Relaxed crystal structures

GeSbBr8 (P42/nnm), relaxed in r2SCAN+rVV10:
{"group": "P4_2/nnm", "origin": 2, "cell": {"a": 7.709, "c": 12.334}, "sites": [["Ge", "2a", 0.25, 0.75, 0.25], ["Sb", "2b", 0.75, 0.25, 0.25], ["Br", "8m", 0.0776, 0.9224, 0.6079], ["Br", "8m", 0.0848, 0.9152, 0.1353]]}

GeSbBr8 (R-3m), relaxed in r2SCAN+rVV10:
{"group": "R-3m", "cell": {"a": 7.913, "c": 39.44}, "sites": [["Ge", "6c", 0, 0, 0.147], ["Sb", "6c", 0, 0, 0.3502], ["Br", "6c", 0, 0, 0.0291], ["Br", "6c", 0, 0, 0.2048], ["Br", "18h", 0.1556, 0.8444, 0.1266], ["Br", "18h", 0.1592, 0.8408, 0.3835]]}

GeSbBr8 (C2), relaxed in r2SCAN+rVV10:
{"group": "C2", "cell": {"a": 25.267, "b": 7.867, "c": 6.778, "beta": 91.73}, "sites": [["Sb", "2a", 0, 0.987, 0], ["Sb", "2b", 0, 0.306, 0.5], ["Ge", "4c", 0.2172, 0.7657, 0.1745], ["Br", "4c", 0.06, 0.2457, 0.1509], ["Br", "4c", 0.0648, 1.0017, 0.7135], ["Br", "4c", 0.0574, 0.7743, 0.1799], ["Br", "4c", 0.0662, 0.515, 0.6468], ["Br", "4c", 0.3076, 0.7625, 0.1974], ["Br", "4c", 0.1909, 0.7668, 0.8504], ["Br", "4c", 0.1875, 1.0011, 0.3347], ["Br", "4c", 0.1828, 0.5312, 0.3232]]}

GeSbBr8 (P-1), relaxed in r2SCAN+rVV10:
{"group": "P-1", "cell": {"a": 7.403, "b": 6.719, "c": 13.147, "alpha": 91.91, "beta": 86.3, "gamma": 90.07}, "sites": [["Sb", "1a", 0, 0, 0], ["Sb", "1e", 0.5, 0.5, 0], ["Ge", "2i", 0.7824, 0.6768, 0.4096], ["Br", "2i", 0.1939, 0.3254, 0.9278], ["Br", "2i", 0.3078, 0.8361, 0.0751], ["Br", "2i", 0.9419, 0.1752, 0.1772], ["Br", "2i", 0.4422, 0.3518, 0.1787], ["Br", "2i", 0.5699, 0.8523, 0.3314], ["Br", "2i", 0.8138, 0.8191, 0.5675], ["Br", "2i", 0.6924, 0.353, 0.4215], ["Br", "2i", 0.054, 0.6829, 0.3173]]}

GeSbBr8 (C2), no spin, relaxed in r2SCAN+rVV10:
{"group": "C2", "cell": {"a": 25.244, "b": 8.091, "c": 6.411, "beta": 88.79}, "sites": [["Sb", "2a", 0, 0, 0], ["Sb", "2a", 0, 0.4978, 0], ["Ge", "4c", 0.2174, 0.7702, 0.1706], ["Br", "4c", 0.0559, 0.233, 0.1969], ["Br", "4c", 0.0552, 0.7726, 0.1981], ["Br", "4c", 0.0668, 0.0024, 0.7021], ["Br", "4c", 0.0683, 0.4948, 0.6741], ["Br", "4c", 0.3075, 0.773, 0.1922], ["Br", "4c", 0.1928, 0.7709, 0.8325], ["Br", "4c", 0.184, 1.0004, 0.3358], ["Br", "4c", 0.1826, 0.5417, 0.3317]]}

GeSbBr8 (P-1), relaxed in r2SCAN+rVV10:
{"group": "P-1", "cell": {"a": 7.437, "b": 7.461, "c": 13.726, "alpha": 82.07, "beta": 103.53, "gamma": 112.07}, "sites": [["Sb", "2i", 0.1959, 0.3002, 0.0452], ["Br", "2i", 0.9875, 0.4041, 0.1341], ["Br", "2i", 0.5287, 0.4759, 0.1613], ["Br", "2i", 0.1338, 0.9765, 0.146], ["Br", "2i", 0.5147, 0.8615, 0.0497], ["Ge", "2i", 0.6576, 0.8177, 0.4192], ["Br", "2i", 0.8465, 0.6411, 0.4101], ["Br", "2i", 0.665, 0.346, 0.6496], ["Br", "2i", 0.685, 0.869, 0.5827], ["Br", "2i", 0.2359, 0.896, 0.6714]]}

GeSbBr8 (P-1), relaxed in r2SCAN+rVV10:
{"group": "P-1", "cell": {"a": 7.646, "b": 6.641, "c": 54.276, "alpha": 90.38, "beta": 94.82, "gamma": 88.06}, "sites": [["Sb", "2i", 0.027, 0.0324, 0.0495], ["Sb", "2i", 0.532, 0.4692, 0.0526], ["Sb", "2i", 0.2712, 0.3644, 0.1958], ["Sb", "2i", 0.7645, 0.9345, 0.1926], ["Ge", "2i", 0.7697, 0.5762, 0.2851], ["Ge", "2i", 0.338, 0.2408, 0.3321], ["Ge", "2i", 0.7362, 0.631, 0.4118], ["Ge", "2i", 0.2957, 0.3097, 0.4604], ["Br", "2i", 0.1061, 0.6612, 0.0438], ["Br", "2i", 0.6003, 0.8331, 0.0453], ["Br", "2i", 0.1982, 0.1622, 0.0152], ["Br", "2i", 0.6888, 0.3321, 0.0161], ["Br", "2i", 0.2675, 0.1066, 0.0839], ["Br", "2i", 0.7968, 0.3965, 0.0841], ["Br", "2i", 0.3831, 0.6799, 0.1076], ["Br", "2i", 0.8303, 0.993, 0.1119], ["Br", "2i", 0.4661, 0.4071, 0.1337], ["Br", "2i", 0.9145, 0.7205, 0.1379], ["Br", "2i", 0.194, 0.7344, 0.2035], ["Br", "2i", 0.6969, 0.5716, 0.2004], ["Br", "2i", 0.026, 0.2972, 0.1618], ["Br", "2i", 0.4982, 0.0023, 0.1613], ["Br", "2i", 0.1085, 0.2309, 0.2308], ["Br", "2i", 0.6111, 0.0809, 0.229], ["Br", "2i", 0.4983, 0.5935, 0.2638], ["Br", "2i", 0.9716, 0.7323, 0.2637], ["Br", "2i", 0.8543, 0.2464, 0.2907], ["Br", "2i", 0.7563, 0.7322, 0.3224], ["Br", "2i", 0.6058, 0.2061, 0.3538], ["Br", "2i", 1.1315, 0.1022, 0.3544], ["Br", "2i", 0.261, 0.5723, 0.3259], ["Br", "2i", 0.3472, 0.0775, 0.2951], ["Br", "2i", 0.4719, 0.6861, 0.3897], ["Br", "2i", 0.9526, 0.744, 0.3892], ["Br", "2i", 0.7891, 0.2963, 0.4192], ["Br", "2i", 0.7377, 0.7996, 0.4485], ["Br", "2i", 0.5623, 0.2579, 0.482], ["Br", "2i", 0.0835, 0.1916, 0.4834], ["Br", "2i", 0.2394, 0.6444, 0.4533], ["Br", "2i", 0.2917, 0.1431, 0.4235]]}

GeBr4 (P-1), no spin, relaxed in r2SCAN+rVV10:
{"group": "P-1", "cell": {"a": 7.903, "b": 6.656, "c": 6.701, "alpha": 81.43, "beta": 90.25, "gamma": 74.48}, "sites": [["Ge", "2i", 0.2158, 0.1355, 0.8042], ["Br", "2i", 0.9485, 0.2508, 0.6343], ["Br", "2i", 0.4166, 0.265, 0.6177], ["Br", "2i", 0.3028, 0.7753, 0.8499], ["Br", "2i", 0.1985, 0.2512, 0.1084]]}

GeSbBr8 (P-1), relaxed in r2SCAN+rVV10:
{"group": "P-1", "cell": {"a": 7.483, "b": 7.303, "c": 14.059, "alpha": 101.94, "beta": 84.28, "gamma": 114.77}, "sites": [["Sb", "2i", 0.1863, 0.3304, 0.047], ["Ge", "2i", 0.3097, 0.1494, 0.4127], ["Br", "2i", 0.9251, 0.4488, 0.1306], ["Br", "2i", 0.4641, 0.5676, 0.1695], ["Br", "2i", 0.0711, 0.0263, 0.1345], ["Br", "2i", 0.4965, 0.8873, 0.051], ["Br", "2i", 0.1322, 0.3345, 0.4041], ["Br", "2i", 0.135, 0.814, 0.3455], ["Br", "2i", 0.3735, 0.177, 0.5713], ["Br", "2i", 0.5982, 0.2656, 0.3263]]}

GeSbBr8 (P-1), relaxed in r2SCAN+rVV10:
{"group": "P-1", "cell": {"a": 10.079, "b": 11.047, "c": 12.899, "alpha": 77.24, "beta": 85.56, "gamma": 87.31}, "sites": [["Sb", "2i", 0.1786, 0.1499, -0.0473], ["Sb", "2i", 0.7322, 0.2937, 0.0447], ["Ge", "2i", 0.7636, 0.9636, 0.4665], ["Ge", "2i", 0.2697, 0.4973, 0.4005], ["Br", "2i", 0.9024, 0.0135, 0.138], ["Br", "2i", 0.1408, 0.268, 0.0983], ["Br", "2i", 0.6171, 0.7706, 0.1501], ["Br", "2i", 0.2865, 0.9708, 0.0827], ["Br", "2i", -0.0127, 0.7029, 0.1555], ["Br", "2i", 0.7772, 0.4399, 0.1637], ["Br", "2i", 0.525, 0.2009, 0.1473], ["Br", "2i", 0.3764, 0.5489, 0.0982], ["Br", "2i", 0.7412, 0.9431, 0.6472], ["Br", "2i", 0.9517, 0.8562, 0.4255], ["Br", "2i", 0.7777, 0.1673, 0.3793], ["Br", "2i", 0.5846, 0.8829, 0.4111], ["Br", "2i", 0.2087, 0.454, 0.5782], ["Br", "2i", 0.4728, 0.4102, 0.3677], ["Br", "2i", 0.2766, 0.7092, 0.3426], ["Br", "2i", 0.1122, 0.419, 0.3163]]}

GeSbBr8 (P-1), relaxed in r2SCAN+rVV10:
{"group": "P-1", "cell": {"a": 7.165, "b": 7.661, "c": 14.352, "alpha": 81.36, "beta": 103.79, "gamma": 116.58}, "sites": [["Sb", "2i", 0.3448, 0.2033, -0.0512], ["Ge", "2i", 0.1366, 0.313, 0.4105], ["Br", "2i", 0.8926, 0.4931, 0.0536], ["Br", "2i", 0.6085, 0.507, 0.1778], ["Br", "2i", 0.0115, 1.0352, 0.1378], ["Br", "2i", 0.4382, 0.9135, 0.1232], ["Br", "2i", 0.3295, 0.1487, 0.4008], ["Br", "2i", 0.2575, 0.6057, 0.3256], ["Br", "2i", 0.1686, 0.3587, 0.5677], ["Br", "2i", 0.7889, 0.135, 0.3433]]}

GeSbBr8 (P-1), relaxed in r2SCAN+rVV10:
{"group": "P-1", "cell": {"a": 6.693, "b": 10.248, "c": 20.486, "alpha": 76.05, "beta": 82.23, "gamma": 78.03}, "sites": [["Ge", "2i", 0.0738, 0.2587, 0.3145], ["Ge", "2i", 0.3223, 0.2457, 0.5668], ["Sb", "2i", 0.0983, 0.8282, 0.1678], ["Sb", "2i", 0.2176, 0.5806, 0.0298], ["Br", "2i", 0.0076, 0.6978, 0.462], ["Br", "2i", 0.0256, 0.1797, 0.9622], ["Br", "2i", 0.0901, 0.0729, 0.4025], ["Br", "2i", 0.1099, 0.5852, 0.9087], ["Br", "2i", 0.1573, 0.9508, 0.8424], ["Br", "2i", 0.1691, 0.4346, 0.3453], ["Br", "2i", 0.1778, 0.3124, 0.7864], ["Br", "2i", 0.2205, 0.8205, 0.2782], ["Br", "2i", 0.2569, 0.6803, 0.7146], ["Br", "2i", 0.2872, 0.206, 0.2238], ["Br", "2i", 0.3568, 0.5946, 0.1599], ["Br", "2i", 0.3516, 0.0623, 0.6557], ["Br", "2i", 0.3726, 0.9509, 0.0968], ["Br", "2i", 0.4081, 0.4276, 0.5958], ["Br", "2i", 0.4584, 0.8065, 0.5228], ["Br", "2i", 0.4714, 0.299, 0.0334]]}
